Relaxed structures from a DFT study of the 180° domain wall on (11-20) in wurtzite GaP

They can include metastable forms and reference structures, such as a clean host or a free molecule. Learned potentials proposed many of the starting structures, and made any amorphous part.

The unit cell (GaP), relaxed in r2SCAN+rVV10:
{"group": "P6_3mc", "cell": {"a": 3.946, "c": 6.26}, "sites": [["Ga", "2b", "1/3", "2/3", 0.0606], ["P", "2b", "1/3", "2/3", 0.4394]]}

The unit cell (GaP), relaxed in LDA:
{"group": "P6_3mc", "cell": {"a": 3.913, "c": 6.201}, "sites": [["Ga", "2b", "1/3", "2/3", 0.0604], ["P", "2b", "1/3", "2/3", 0.4396]]}

The unit cell (GaP), relaxed in HSE06:
{"group": "P6_3mc", "cell": {"a": 3.971, "c": 6.28}, "sites": [["Ga", "2b", "1/3", "2/3", 0.0604], ["P", "2b", "1/3", "2/3", 0.4396]]}

The unit cell (GaP), relaxed in r2SCAN:
{"group": "P6_3mc", "cell": {"a": 3.958, "c": 6.278}, "sites": [["Ga", "2b", "1/3", "2/3", 0.0607], ["P", "2b", "1/3", "2/3", 0.4393]]}

The unit cell (GaP), relaxed in PBEsol:
{"group": "P6_3mc", "cell": {"a": 3.948, "c": 6.252}, "sites": [["Ga", "2b", "1/3", "2/3", 0.0604], ["P", "2b", "1/3", "2/3", 0.4396]]}
